Relaxed structures: P63/mmc Ru(10-10) on P-3m1 Ni2In3(01-11)

5 cells of Ru(10-10) on 2 of Ni2In3(01-11), with [2-423] along [1-213]; the film is strained by +1.5% and −2.8% in the plane and +0.5% along its normal. The learned potential PET-MAD placed the film on the substrate, for up to three pairs of terminations. DFT then relaxed up to 6 Å on each side of the interface, with the rest of the substrate held and the rest of the film rigid, and the same atoms of each slab alone.

The interface (In24Ni16Ru50), relaxed in r2SCAN+rVV10:
90
Lattice="-2.1885 6.4868 0 -8.7541 0 0 0 0 35.84" pbc="T T F"
In -8.752 2.963 6.63
In -4.375 2.963 6.63
Ni -6.563 1.465 7.11
Ni -2.186 1.465 7.11
In -8.752 0.024 7.263
In -4.374 0.024 7.263
Ni -8.751 5.314 8.062
Ni -4.374 5.314 8.062
In -6.565 3.695 8.457
In -2.187 3.695 8.457
In -6.566 0.904 9.627
In -2.189 0.904 9.627
Ni -6.564 5.788 9.986
Ni -2.187 5.788 9.986
In -8.752 4.416 10.546
In -4.375 4.416 10.546
Ni -6.563 3.076 11.164
Ni -2.186 3.076 11.164
In -8.754 1.442 11.508
In -4.377 1.442 11.508
In -6.584 5.204 12.659
In -2.163 5.206 12.666
Ni -8.76 3.572 13.001
Ni -4.396 3.573 12.995
In -6.581 2.187 13.618
In -2.2 2.214 13.619
Ni -8.748 0.837 14.272
Ni -4.374 0.873 14.257
In -4.38 5.796 14.488
In -8.72 5.768 14.594
In -8.817 2.987 15.633
In -4.43 3.074 15.615
Ni -2.103 1.325 16.142
Ni -6.416 1.361 16.152
Ni -4.271 5.449 17.014
Ni -8.813 5.1 17.06
In -8.541 0.352 17.205
In -4.28 0.353 17.234
In -6.687 3.695 17.425
In -2.415 3.633 17.463
Ru -1.628 0.843 19.105
Ru -5.469 2.071 19.231
Ru -4.59 4.664 19.192
Ru -8.512 6.017 19.185
Ru -9.275 3.409 19.257
Ru -3.952 0.143 20.045
Ru -7.885 1.415 19.978
Ru -3.069 2.755 20.028
Ru -2.193 5.367 19.963
Ru -6.936 4.081 20.085
Ru -1.087 2.096 21.518
Ru -8.958 4.709 21.5
Ru -4.149 5.991 21.513
Ru -5.907 0.819 21.563
Ru -5.018 3.383 21.578
Ru -8.316 0.155 22.265
Ru -3.478 1.437 22.297
Ru -7.439 2.757 22.29
Ru -2.607 4.051 22.27
Ru -6.551 5.355 22.32
Ru -1.518 0.8 23.879
Ru -5.463 2.099 23.879
Ru -9.402 3.399 23.873
Ru -4.574 4.701 23.882
Ru -8.533 5.997 23.882
Ru -3.928 0.157 24.655
Ru -7.867 1.454 24.655
Ru -3.053 2.751 24.655
Ru -6.992 4.049 24.655
Ru -2.177 5.346 24.655
Ru -5.899 0.804 26.238
Ru -1.084 2.101 26.238
Ru -5.023 3.399 26.238
Ru -8.963 4.696 26.238
Ru -4.148 5.993 26.238
Ru -8.305 0.155 27.012
Ru -3.49 1.453 27.012
Ru -7.43 2.75 27.012
Ru -2.615 4.048 27.012
Ru -6.554 5.345 27.012
Ru -1.521 0.804 28.546
Ru -5.46 2.101 28.546
Ru -9.4 3.399 28.546
Ru -4.585 4.696 28.546
Ru -8.524 5.994 28.546
Ru -3.931 0.158 29.228
Ru -7.871 1.455 29.228
Ru -3.056 2.752 29.228
Ru -6.995 4.05 29.228
Ru -2.181 5.347 29.228

The strained slab of P63/mmc Ru(10-10) alone (Ru50), relaxed in r2SCAN+rVV10:
50
Lattice="-2.1885 6.4868 0 -8.7541 0 0 0 0 23.04" pbc="T T F"
Ru -1.512 0.803 6.511
Ru -5.451 2.101 6.512
Ru -9.39 3.398 6.511
Ru -4.576 4.695 6.511
Ru -8.515 5.993 6.511
Ru -3.919 0.154 7.241
Ru -7.858 1.452 7.241
Ru -3.043 2.749 7.241
Ru -6.983 4.046 7.241
Ru -2.168 5.344 7.241
Ru -5.889 0.803 8.779
Ru -1.074 2.1 8.779
Ru -5.013 3.398 8.779
Ru -8.953 4.695 8.779
Ru -4.138 5.993 8.779
Ru -8.296 0.154 9.545
Ru -3.481 1.452 9.546
Ru -7.421 2.749 9.546
Ru -2.606 4.047 9.545
Ru -6.545 5.344 9.545
Ru -1.512 0.803 11.129
Ru -5.451 2.1 11.129
Ru -9.39 3.398 11.129
Ru -4.576 4.695 11.129
Ru -8.515 5.993 11.129
Ru -3.919 0.155 11.902
Ru -7.858 1.452 11.902
Ru -3.044 2.75 11.902
Ru -6.983 4.047 11.902
Ru -2.168 5.344 11.902
Ru -5.889 0.802 13.485
Ru -1.075 2.099 13.485
Ru -5.014 3.397 13.485
Ru -8.953 4.694 13.485
Ru -4.138 5.992 13.485
Ru -8.296 0.154 14.259
Ru -3.481 1.451 14.259
Ru -7.42 2.748 14.259
Ru -2.606 4.046 14.259
Ru -6.545 5.343 14.259
Ru -1.512 0.802 15.793
Ru -5.451 2.1 15.793
Ru -9.39 3.397 15.793
Ru -4.576 4.694 15.793
Ru -8.515 5.992 15.793
Ru -3.922 0.156 16.475
Ru -7.862 1.453 16.475
Ru -3.047 2.751 16.475
Ru -6.986 4.048 16.475
Ru -2.171 5.345 16.475
